Relaxed structures from a DFT study of these cases, among others:
- a bilayer of H-MoSTe (S-Mo-Te from the bottom) on WSe2 in AbA BcB stacking; sites lettered from the bottom, anions in capitals, strained to a common lattice
- a bilayer of H-MoSTe (S-Mo-Te from the bottom) on WSe2 in AbA CaC stacking; sites lettered from the bottom, anions in capitals, strained to a common lattice
- a bilayer of H-MoSTe (S-Mo-Te from the bottom) on WSe2 midway between AbA BcB and AbA CaC stacking; sites lettered from the bottom, anions in capitals, strained to a common lattice
- a bilayer of H-MoSTe (S-Mo-Te from the bottom) on WSe2 in AbA AbA stacking; sites lettered from the bottom, anions in capitals, strained to a common lattice
- a bilayer of H-MoSTe (S-Mo-Te from the bottom) on WSe2 sliding from AbA BcB to AbA CaC stacking; sites lettered from the bottom, anions in capitals, strained to a common lattice
- a bilayer of H-MoSTe (S-Mo-Te from the bottom) on WSe2 with its upper layer shifted 1/6 of the cell's long diagonal from AbA AbA stacking; sites lettered from the bottom, anions in capitals, strained to a common lattice
- a bilayer of H-MoSTe (S-Mo-Te from the bottom) on WSe2 with its upper layer shifted 5/12 of the cell's long diagonal from AbA AbA stacking; sites lettered from the bottom, anions in capitals, strained to a common lattice
- a bilayer of H-MoSTe (S-Mo-Te from the bottom) on WSe2 with its upper layer shifted 7/12 of the cell's long diagonal from AbA AbA stacking; sites lettered from the bottom, anions in capitals, strained to a common lattice

They can include metastable forms, forms that only their symmetry keeps from distorting, and reference structures, such as a clean host or a free molecule. Many lattices were held, and may come from another functional.

A free-standing sheet (1 Mo, 1 S, 2 Se, 1 Te and 1 W atoms), relaxed in r2SCAN+rVV10:
6
Lattice="2.8795 -1.6625 0 2.8795 1.6625 0 0 0 24" pbc="T T F"
Se 0 0 6.766
W 1.92 0 8.425
Se 0 0 10.085
S 0 0 13.853
Mo 1.92 0 15.332
Te 0 0 17.234

A free-standing sheet (1 Mo, 1 S, 2 Se, 1 Te and 1 W atoms), relaxed in r2SCAN+rVV10 with the layers' lateral shift held:
6
Lattice="2.8795 -1.6625 0 2.8795 1.6625 0 0 0 24" pbc="T T F"
Se 0.003 0 6.901
W 1.92 0 8.56
Se 5.755 0 10.221
S 0.964 0 13.717
Mo 2.879 0 15.197
Te 0.956 0 17.098

A free-standing sheet (1 Mo, 1 S, 2 Se, 1 Te and 1 W atoms), relaxed in r2SCAN+rVV10:
6
Lattice="2.8795 -1.6625 0 2.8795 1.6625 0 0 0 24" pbc="T T F"
Se 0 0 7.098
W 1.92 0 8.757
Se 0 0 10.417
S 1.92 0 13.52
Mo 3.839 0 15
Te 1.92 0 16.902

A free-standing sheet (1 Mo, 1 S, 2 Se, 1 Te and 1 W atoms), relaxed in r2SCAN+rVV10 with the layers' lateral shift held:
6
Lattice="2.8795 -1.6625 0 2.8795 1.6625 0 0 0 24" pbc="T T F"
Se 5.757 0 7.062
W 1.92 0 8.721
Se 0.002 0 10.381
S 2.398 0 13.556
Mo 4.319 0 15.036
Te 2.401 0 16.938

A free-standing sheet (1 Mo, 1 S, 2 Se, 1 Te and 1 W atoms), relaxed in r2SCAN+rVV10 with the layers' lateral shift held:
6
Lattice="2.8795 -1.6625 0 2.8795 1.6625 0 0 0 24" pbc="T T F"
Se -0.001 0 7.031
W 1.92 0 8.69
Se 0 0 10.35
S 2.88 0 13.587
Mo 4.799 0 15.067
Te 2.879 0 16.968

A free-standing sheet (1 Mo, 1 S, 2 Se, 1 Te and 1 W atoms), relaxed in r2SCAN+rVV10 with the layers' lateral shift held:
6
Lattice="2.8795 -1.6625 0 2.8795 1.6625 0 0 0 24" pbc="T T F"
Se 0.001 0 7.045
W 1.92 0 8.705
Se 5.758 0 10.364
S 3.361 0 13.573
Mo 5.279 0 15.053
Te 3.358 0 16.954

A free-standing sheet (1 Mo, 1 S, 2 Se, 1 Te and 1 W atoms), relaxed in r2SCAN+rVV10:
6
Lattice="2.8795 -1.6625 0 2.8795 1.6625 0 0 0 24" pbc="T T F"
Se 0 0 7.071
W 1.92 0 8.731
Se 0 0 10.39
S 3.839 0 13.547
Mo 0 0 15.028
Te 3.839 0 16.928

A free-standing sheet (1 Mo, 1 S, 2 Se, 1 Te and 1 W atoms), relaxed in r2SCAN+rVV10 with the layers' lateral shift held:
6
Lattice="2.8795 -1.6625 0 2.8795 1.6625 0 0 0 24" pbc="T T F"
Se 5.756 0 6.897
W 1.919 0 8.557
Se 0.003 0 10.217
S 4.796 0 13.721
Mo 0.96 0 15.201
Te 4.803 0 17.102

A free-standing sheet (1 Mo, 1 S, 2 Se, 1 Te and 1 W atoms), relaxed in rev-vdW-DF2:
6
Lattice="2.8748 -1.6597 0 2.8748 1.6597 0 0 0 24" pbc="T T F"
Se 0 0 6.777
W 1.917 0 8.456
Se 0 0 10.136
S 0 0 13.814
Mo 1.917 0 15.304
Te 0 0 17.223

A free-standing sheet (1 Mo, 1 S, 2 Se, 1 Te and 1 W atoms), relaxed in rev-vdW-DF2 with the layers' lateral shift held:
6
Lattice="2.8748 -1.6597 0 2.8748 1.6597 0 0 0 24" pbc="T T F"
Se 0.003 0 6.908
W 1.917 0 8.587
Se 5.746 0 10.267
S 0.962 0 13.683
Mo 2.875 0 15.173
Te 0.955 0 17.091

A free-standing sheet (1 Mo, 1 S, 2 Se, 1 Te and 1 W atoms), relaxed in rev-vdW-DF2:
6
Lattice="2.8748 -1.6597 0 2.8748 1.6597 0 0 0 24" pbc="T T F"
Se 0 0 7.113
W 1.917 0 8.792
Se 0 0 10.472
S 1.917 0 13.477
Mo 3.833 0 14.968
Te 1.917 0 16.887

A free-standing sheet (1 Mo, 1 S, 2 Se, 1 Te and 1 W atoms), relaxed in rev-vdW-DF2 with the layers' lateral shift held:
6
Lattice="2.8748 -1.6597 0 2.8748 1.6597 0 0 0 24" pbc="T T F"
Se 5.747 0 7.074
W 1.916 0 8.753
Se 0.002 0 10.433
S 2.394 0 13.517
Mo 4.312 0 15.007
Te 2.397 0 16.926

A free-standing sheet (1 Mo, 1 S, 2 Se, 1 Te and 1 W atoms), relaxed in rev-vdW-DF2 with the layers' lateral shift held:
6
Lattice="2.8748 -1.6597 0 2.8748 1.6597 0 0 0 24" pbc="T T F"
Se 5.749 0 7.039
W 1.917 0 8.718
Se 0 0 10.398
S 2.875 0 13.552
Mo 4.791 0 15.043
Te 2.875 0 16.961

A free-standing sheet (1 Mo, 1 S, 2 Se, 1 Te and 1 W atoms), relaxed in rev-vdW-DF2 with the layers' lateral shift held:
6
Lattice="2.8748 -1.6597 0 2.8748 1.6597 0 0 0 24" pbc="T T F"
Se 0.001 0 7.055
W 1.917 0 8.734
Se 5.748 0 10.414
S 3.356 0 13.536
Mo 5.27 0 15.027
Te 3.352 0 16.944

A free-standing sheet (1 Mo, 1 S, 2 Se, 1 Te and 1 W atoms), relaxed in rev-vdW-DF2:
6
Lattice="2.8748 -1.6597 0 2.8748 1.6597 0 0 0 24" pbc="T T F"
Se 0 0 7.083
W 1.917 0 8.762
Se 0 0 10.442
S 3.833 0 13.507
Mo 0 0 14.999
Te 3.833 0 16.916

A free-standing sheet (1 Mo, 1 S, 2 Se, 1 Te and 1 W atoms), relaxed in rev-vdW-DF2 with the layers' lateral shift held:
6
Lattice="2.8748 -1.6597 0 2.8748 1.6597 0 0 0 24" pbc="T T F"
Se 5.747 0 6.904
W 1.916 0 8.582
Se 0.003 0 10.262
S 4.788 0 13.688
Mo 0.958 0 15.178
Te 4.795 0 17.096

A free-standing sheet (1 Mo, 1 S, 2 Se, 1 Te and 1 W atoms), relaxed in optB86b-vdW:
6
Lattice="2.8724 -1.6584 0 2.8724 1.6584 0 0 0 24" pbc="T T F"
Se 0 0 6.773
W 1.915 0 8.452
Se 0 0 10.133
S 0 0 13.817
Mo 1.915 0 15.308
Te 0 0 17.227

A free-standing sheet (1 Mo, 1 S, 2 Se, 1 Te and 1 W atoms), relaxed in optB86b-vdW with the layers' lateral shift held:
6
Lattice="2.8724 -1.6584 0 2.8724 1.6584 0 0 0 24" pbc="T T F"
Se 0.003 0 6.901
W 1.915 0 8.581
Se 5.741 0 10.262
S 0.961 0 13.689
Mo 2.872 0 15.18
Te 0.954 0 17.099

A free-standing sheet (1 Mo, 1 S, 2 Se, 1 Te and 1 W atoms), relaxed in optB86b-vdW:
6
Lattice="2.8724 -1.6584 0 2.8724 1.6584 0 0 0 24" pbc="T T F"
Se 0 0 7.105
W 1.915 0 8.784
Se 0 0 10.465
S 1.915 0 13.485
Mo 3.83 0 14.976
Te 1.915 0 16.895

A free-standing sheet (1 Mo, 1 S, 2 Se, 1 Te and 1 W atoms), relaxed in optB86b-vdW with the layers' lateral shift held:
6
Lattice="2.8724 -1.6584 0 2.8724 1.6584 0 0 0 24" pbc="T T F"
Se 5.743 0 7.065
W 1.915 0 8.744
Se 0.002 0 10.425
S 2.392 0 13.525
Mo 4.309 0 15.016
Te 2.395 0 16.935

A free-standing sheet (1 Mo, 1 S, 2 Se, 1 Te and 1 W atoms), relaxed in optB86b-vdW with the layers' lateral shift held:
6
Lattice="2.8724 -1.6584 0 2.8724 1.6584 0 0 0 24" pbc="T T F"
Se 5.744 0 7.031
W 1.915 0 8.71
Se 0 0 10.391
S 2.873 0 13.559
Mo 4.787 0 15.051
Te 2.872 0 16.969

A free-standing sheet (1 Mo, 1 S, 2 Se, 1 Te and 1 W atoms), relaxed in optB86b-vdW with the layers' lateral shift held:
6
Lattice="2.8724 -1.6584 0 2.8724 1.6584 0 0 0 24" pbc="T T F"
Se 0.001 0 7.047
W 1.915 0 8.726
Se 5.744 0 10.407
S 3.353 0 13.543
Mo 5.266 0 15.035
Te 3.349 0 16.953

A free-standing sheet (1 Mo, 1 S, 2 Se, 1 Te and 1 W atoms), relaxed in optB86b-vdW:
6
Lattice="2.8724 -1.6584 0 2.8724 1.6584 0 0 0 24" pbc="T T F"
Se 0 0 7.074
W 1.915 0 8.754
Se 0 0 10.434
S 3.83 0 13.515
Mo 0 0 15.008
Te 3.83 0 16.926

A free-standing sheet (1 Mo, 1 S, 2 Se, 1 Te and 1 W atoms), relaxed in optB86b-vdW with the layers' lateral shift held:
6
Lattice="2.8724 -1.6584 0 2.8724 1.6584 0 0 0 24" pbc="T T F"
Se 5.742 0 6.897
W 1.915 0 8.576
Se 0.003 0 10.257
S 4.784 0 13.693
Mo 0.958 0 15.184
Te 4.791 0 17.103

A free-standing sheet (1 Mo, 1 S, 2 Se, 1 Te and 1 W atoms), relaxed in LDA:
6
Lattice="2.8332 -1.6357 0 2.8332 1.6357 0 0 0 24" pbc="T T F"
Se 0 0 6.804
W 1.889 0 8.467
Se 0 0 10.131
S 0 0 13.818
Mo 1.889 0 15.292
Te 0 0 17.196

A free-standing sheet (1 Mo, 1 S, 2 Se, 1 Te and 1 W atoms), relaxed in LDA with the layers' lateral shift held:
6
Lattice="2.8332 -1.6357 0 2.8332 1.6357 0 0 0 24" pbc="T T F"
Se 0.003 0 6.96
W 1.889 0 8.623
Se 5.663 0 10.287
S 0.947 0 13.662
Mo 2.833 0 15.136
Te 0.941 0 17.04

A free-standing sheet (1 Mo, 1 S, 2 Se, 1 Te and 1 W atoms), relaxed in LDA:
6
Lattice="2.8332 -1.6357 0 2.8332 1.6357 0 0 0 24" pbc="T T F"
Se 0 0 7.21
W 1.889 0 8.872
Se 0 0 10.538
S 1.889 0 13.411
Mo 3.778 0 14.887
Te 1.889 0 16.791

A free-standing sheet (1 Mo, 1 S, 2 Se, 1 Te and 1 W atoms), relaxed in LDA with the layers' lateral shift held:
6
Lattice="2.8332 -1.6357 0 2.8332 1.6357 0 0 0 24" pbc="T T F"
Se 5.664 0 7.165
W 1.889 0 8.827
Se 0.002 0 10.493
S 2.359 0 13.456
Mo 4.25 0 14.932
Te 2.363 0 16.836

A free-standing sheet (1 Mo, 1 S, 2 Se, 1 Te and 1 W atoms), relaxed in LDA with the layers' lateral shift held:
6
Lattice="2.8332 -1.6357 0 2.8332 1.6357 0 0 0 24" pbc="T T F"
Se 5.665 0 7.119
W 1.889 0 8.782
Se 0.001 0 10.447
S 2.834 0 13.502
Mo 4.722 0 14.977
Te 2.833 0 16.881

A free-standing sheet (1 Mo, 1 S, 2 Se, 1 Te and 1 W atoms), relaxed in LDA with the layers' lateral shift held:
6
Lattice="2.8332 -1.6357 0 2.8332 1.6357 0 0 0 24" pbc="T T F"
Se 0.001 0 7.137
W 1.889 0 8.801
Se 5.665 0 10.465
S 3.307 0 13.483
Mo 5.194 0 14.959
Te 3.303 0 16.862

A free-standing sheet (1 Mo, 1 S, 2 Se, 1 Te and 1 W atoms), relaxed in LDA:
6
Lattice="2.8332 -1.6357 0 2.8332 1.6357 0 0 0 24" pbc="T T F"
Se 0 0 7.17
W 1.889 0 8.833
Se 0 0 10.497
S 3.778 0 13.451
Mo 0 0 14.928
Te 3.778 0 16.83

A free-standing sheet (1 Mo, 1 S, 2 Se, 1 Te and 1 W atoms), relaxed in LDA with the layers' lateral shift held:
6
Lattice="2.8332 -1.6357 0 2.8332 1.6357 0 0 0 24" pbc="T T F"
Se 5.664 0 6.953
W 1.889 0 8.617
Se 0.002 0 10.281
S 4.719 0 13.668
Mo 0.944 0 15.143
Te 4.725 0 17.047

A free-standing sheet (1 Mo, 1 S, 2 Se, 1 Te and 1 W atoms), relaxed in r2SCAN+rVV10 with the layers' lateral shift held:
6
Lattice="2.8795 -1.6625 0 2.8795 1.6625 0 0 0 24" pbc="T T F"
Se 2.879 1.659 6.975
W 1.92 0 8.635
Se 2.88 -1.659 10.294
S 2.88 0.411 13.644
Mo 4.799 0.416 15.123
Te 2.879 0.42 17.025
